Relaxed structures: I4/mmm KrF2(101) on P63/mmc WSe2(0001)

6 cells of KrF2(101) on 10 of WSe2(0001), with [1-1-1] along [5-4-10]; the film is strained by +4.7% and −1.9% in the plane and −1.4% along its normal. The learned potential PET-MAD placed the film on the substrate, for up to three pairs of terminations. DFT then relaxed up to 6 Å on each side of the interface, with the rest of the substrate held and the rest of the film rigid, and the same atoms of each slab alone.

The interface (72 F, 36 Kr, 80 Se and 40 W atoms), relaxed in r2SCAN+rVV10:
228
Lattice="-1.6497 8.5719 0 -9.8979 -5.7146 0 0 0 60.48" pbc="T T F"
Se -9.892 -1.912 7.244
Se -6.592 -1.912 7.244
Se -8.242 0.946 7.244
Se -4.942 0.946 7.244
Se -1.643 0.946 7.244
Se -9.892 3.803 7.244
Se -6.592 3.803 7.244
Se -3.293 3.803 7.244
Se -4.942 6.66 7.244
Se -1.643 6.66 7.244
W -9.894 -3.816 8.908
W -8.245 -0.959 8.908
W -4.945 -0.959 8.908
W -9.894 1.898 8.908
W -6.595 1.898 8.908
W -3.296 1.898 8.908
W -8.245 4.755 8.908
W -4.945 4.755 8.908
W -1.646 4.755 8.908
W -3.296 7.613 8.908
Se -9.894 -1.912 10.568
Se -6.595 -1.912 10.568
Se -8.245 0.945 10.568
Se -4.945 0.945 10.568
Se -1.646 0.945 10.568
Se -9.894 3.803 10.568
Se -6.595 3.803 10.568
Se -3.295 3.803 10.568
Se -4.945 6.66 10.568
Se -1.646 6.66 10.568
Se -9.898 -3.81 13.884
Se -6.599 -3.81 13.884
Se -8.248 -0.952 13.884
Se -4.949 -0.952 13.884
Se -1.65 -0.952 13.884
Se -9.898 1.905 13.884
Se -6.599 1.905 13.884
Se -3.299 1.905 13.884
Se -4.949 4.762 13.884
Se -1.65 4.762 13.884
W -8.248 -4.762 15.55
W -9.898 -1.905 15.55
W -6.599 -1.905 15.55
W -3.299 -1.905 15.55
W -8.248 0.952 15.55
W -4.949 0.952 15.55
W -1.65 0.952 15.55
W -6.599 3.81 15.55
W -3.299 3.81 15.55
W -1.65 6.667 15.55
Se -9.898 -3.81 17.217
Se -6.599 -3.81 17.217
Se -8.248 -0.952 17.217
Se -4.949 -0.952 17.217
Se -1.65 -0.952 17.217
Se -9.898 1.905 17.217
Se -6.599 1.905 17.217
Se -3.299 1.905 17.217
Se -4.949 4.762 17.217
Se -1.65 4.762 17.217
Se -8.248 -4.762 20.426
Se -9.898 -1.905 20.426
Se -6.599 -1.905 20.426
Se -3.299 -1.905 20.426
Se -8.248 0.952 20.426
Se -4.949 0.952 20.426
Se -1.65 0.952 20.426
Se -6.599 3.81 20.426
Se -3.299 3.81 20.426
Se -1.65 6.667 20.426
W -9.898 -3.81 22.092
W -6.599 -3.81 22.092
W -8.248 -0.952 22.092
W -4.949 -0.952 22.092
W -1.65 -0.952 22.092
W -9.898 1.905 22.092
W -6.599 1.905 22.092
W -3.299 1.905 22.092
W -4.949 4.762 22.092
W -1.65 4.762 22.092
Se -8.248 -4.762 23.758
Se -9.898 -1.905 23.758
Se -6.599 -1.905 23.758
Se -3.299 -1.905 23.758
Se -8.248 0.952 23.758
Se -4.949 0.952 23.758
Se -1.65 0.952 23.758
Se -6.599 3.81 23.758
Se -3.299 3.81 23.758
Se -1.65 6.667 23.758
Se -9.909 -3.836 27.026
Se -8.265 -0.985 27.024
Se -4.961 -0.989 27.011
Se -9.917 1.876 27.033
Se -6.624 1.876 27.015
Se -3.312 1.881 27.011
Se -8.268 4.728 27.026
Se -4.967 4.733 27.02
Se -1.663 4.737 27.028
Se -3.308 7.59 27.024
W -9.915 -1.934 28.695
W -6.61 -1.936 28.686
W -8.266 0.917 28.69
W -4.966 0.921 28.667
W -1.667 0.928 28.684
W -9.915 3.781 28.7
W -6.616 3.778 28.689
W -3.318 3.782 28.686
W -4.96 6.638 28.686
W -1.665 6.637 28.702
Se -4.957 -0.973 30.337
Se -6.609 1.865 30.342
Se -3.329 1.874 30.337
Se -9.921 -3.837 30.358
Se -8.253 -0.989 30.356
Se -9.908 1.872 30.365
Se -8.26 4.734 30.361
Se -4.97 4.733 30.354
Se -1.671 4.727 30.363
Se -3.317 7.601 30.353
F -3.498 6.274 32.972
F -8.608 -4.63 33.117
F -5.813 -1.282 33.142
F -9.657 -0.241 33.052
F -2.417 2.049 33.237
F -6.522 3.141 33.203
Kr -9.979 -1.8 34.114
Kr -10.785 2.412 34.142
Kr -3.922 4.757 34.094
Kr -6.217 -2.816 34.214
Kr -3.005 0.489 34.178
Kr -6.999 1.557 34.159
F -10.312 -3.374 35.147
F -3.568 -1.077 35.109
F -7.473 -0.022 35.118
F -4.345 3.214 35.178
F -8.274 4.197 35.245
F -1.429 6.603 35.155
F -8.069 -2.283 36.626
F -1.207 0.08 36.592
F -5.059 1.013 36.555
F -8.93 1.981 36.578
F -2.023 4.349 36.567
F -5.861 5.298 36.568
Kr -8.509 -3.851 37.618
Kr -5.492 -0.536 37.583
Kr -9.358 0.429 37.597
Kr -2.47 2.803 37.59
Kr -6.312 3.753 37.589
Kr -3.298 7.094 37.601
F -5.935 -2.08 38.603
F -9.784 -1.128 38.603
F -2.911 1.253 38.603
F -6.76 2.206 38.603
F -10.609 3.158 38.603
F -3.735 5.539 38.603
F -3.644 -1.066 40.007
F -7.493 -0.114 40.007
F -0.619 2.267 40.007
F -4.468 3.22 40.007
F -8.318 4.172 40.007
F -1.444 6.553 40.007
Kr -7.921 -1.708 40.989
Kr -1.048 0.673 40.989
Kr -4.897 1.626 40.989
Kr -8.746 2.578 40.989
Kr -1.873 4.959 40.989
Kr -5.722 5.912 40.989
F -8.35 -3.301 41.969
F -5.325 0.032 41.969
F -9.175 0.985 41.969
F -2.301 3.366 41.969
F -6.15 4.318 41.969
F -3.126 7.652 41.969
F -6.058 -2.287 43.373
F -9.907 -1.335 43.373
F -3.034 1.046 43.373
F -6.883 1.999 43.373
F -10.732 2.951 43.373
F -3.859 5.332 43.373
Kr -10.336 -2.929 44.355
Kr -3.462 -0.548 44.355
Kr -7.312 0.404 44.355
Kr -11.161 1.357 44.355
Kr -4.287 3.738 44.355
Kr -8.136 4.69 44.355
F -3.891 -2.142 45.335
F -7.74 -1.189 45.335
F -0.866 1.192 45.335
F -4.716 2.144 45.335
F -8.565 3.097 45.335
F -1.691 5.478 45.335
F -8.473 -3.509 46.74
F -5.449 -0.175 46.74
F -9.298 0.777 46.74
F -2.424 3.158 46.74
F -6.273 4.111 46.74
F -3.249 7.444 46.74
Kr -8.888 -4.973 47.882
Kr -5.864 -1.639 47.882
Kr -9.713 -0.687 47.882
Kr -2.84 1.694 47.882
Kr -6.689 2.647 47.882
Kr -3.664 5.98 47.882
F -6.288 -3.11 49.019
F -10.137 -2.157 49.019
F -3.264 0.224 49.019
F -7.113 1.176 49.019
F -10.962 2.128 49.019
F -4.088 4.51 49.019
F -3.9 -1.925 50.559
F -7.75 -0.972 50.559
F -0.876 1.409 50.559
F -4.725 2.361 50.559
F -8.574 3.314 50.559
F -1.701 5.695 50.559
Kr -8.195 -2.458 51.674
Kr -1.321 -0.077 51.674
Kr -5.171 0.875 51.674
Kr -9.02 1.828 51.674
Kr -2.146 4.209 51.674
Kr -5.995 5.161 51.674
F -8.639 -3.932 52.791
F -5.614 -0.598 52.791
F -9.463 0.354 52.791
F -2.59 2.735 52.791
F -6.439 3.688 52.791
F -3.415 7.021 52.791

The strained slab of I4/mmm KrF2(101) alone (72 F and 36 Kr atoms), relaxed in r2SCAN+rVV10:
108
Lattice="-1.6497 8.5719 0 -9.8979 -5.7146 0 0 0 33.6" pbc="T T F"
F -8.715 -4.551 7.064
F -5.682 -1.238 7.064
F -9.537 -0.271 7.062
F -2.656 2.106 7.068
F -6.503 3.053 7.066
F -3.469 6.391 7.065
Kr -6.133 -2.755 8.107
Kr -9.985 -1.789 8.105
Kr -3.102 0.59 8.116
Kr -6.957 1.538 8.112
Kr -10.815 2.505 8.11
Kr -3.923 4.878 8.112
F -3.546 -0.942 9.158
F -7.408 0.007 9.154
F -0.532 2.396 9.151
F -4.372 3.349 9.156
F -8.232 4.287 9.15
F -1.36 6.684 9.151
F -8.043 -2.14 10.604
F -1.176 0.246 10.61
F -5.03 1.198 10.609
F -8.875 2.145 10.605
F -2.001 4.535 10.613
F -5.857 5.484 10.604
Kr -8.481 -3.656 11.667
Kr -5.458 -0.322 11.671
Kr -9.307 0.628 11.669
Kr -2.432 3.013 11.671
Kr -6.286 3.965 11.668
Kr -3.259 7.298 11.67
F -5.887 -1.838 12.731
F -9.736 -0.886 12.731
F -2.863 1.495 12.731
F -6.712 2.448 12.731
F -10.561 3.4 12.731
F -3.688 5.781 12.731
F -3.596 -0.824 14.136
F -7.445 0.128 14.136
F -0.571 2.509 14.136
F -4.421 3.462 14.136
F -8.27 4.414 14.136
F -1.396 6.795 14.136
Kr -7.873 -1.466 15.117
Kr -1 0.915 15.117
Kr -4.849 1.867 15.117
Kr -8.698 2.82 15.117
Kr -1.825 5.201 15.117
Kr -5.674 6.153 15.117
F -8.302 -3.059 16.098
F -1.428 -0.678 16.098
F -5.277 0.274 16.098
F -9.127 1.226 16.098
F -2.253 3.607 16.098
F -6.102 4.56 16.098
F -6.01 -2.046 17.502
F -9.86 -1.093 17.502
F -2.986 1.288 17.502
F -6.835 2.24 17.502
F -10.684 3.193 17.502
F -3.811 5.574 17.502
Kr -6.439 -3.64 18.484
Kr -10.288 -2.687 18.484
Kr -3.414 -0.306 18.484
Kr -7.264 0.646 18.484
Kr -11.113 1.599 18.484
Kr -4.239 3.98 18.484
F -3.843 -1.9 19.464
F -7.692 -0.947 19.464
F -0.818 1.434 19.464
F -4.668 2.386 19.464
F -8.517 3.339 19.464
F -1.643 5.72 19.464
F -8.425 -3.267 20.868
F -1.551 -0.886 20.868
F -5.401 0.067 20.868
F -9.25 1.019 20.868
F -2.376 3.4 20.868
F -6.225 4.353 20.868
Kr -8.84 -4.731 22.011
Kr -5.816 -1.398 22.011
Kr -9.665 -0.445 22.011
Kr -2.792 1.936 22.011
Kr -6.641 2.888 22.011
Kr -3.616 6.222 22.011
F -6.24 -2.868 23.147
F -10.089 -1.916 23.147
F -3.216 0.466 23.147
F -7.065 1.418 23.147
F -10.914 2.37 23.147
F -4.04 4.751 23.147
F -3.852 -1.683 24.688
F -7.702 -0.73 24.688
F -0.828 1.651 24.688
F -4.677 2.603 24.688
F -8.527 3.556 24.688
F -1.653 5.937 24.688
Kr -8.147 -2.216 25.803
Kr -1.274 0.165 25.803
Kr -5.123 1.117 25.803
Kr -8.972 2.07 25.803
Kr -2.098 4.45 25.803
Kr -5.948 5.403 25.803
F -8.591 -3.69 26.92
F -5.566 -0.356 26.92
F -9.416 0.596 26.92
F -2.542 2.977 26.92
F -6.391 3.929 26.92
F -3.367 7.263 26.92
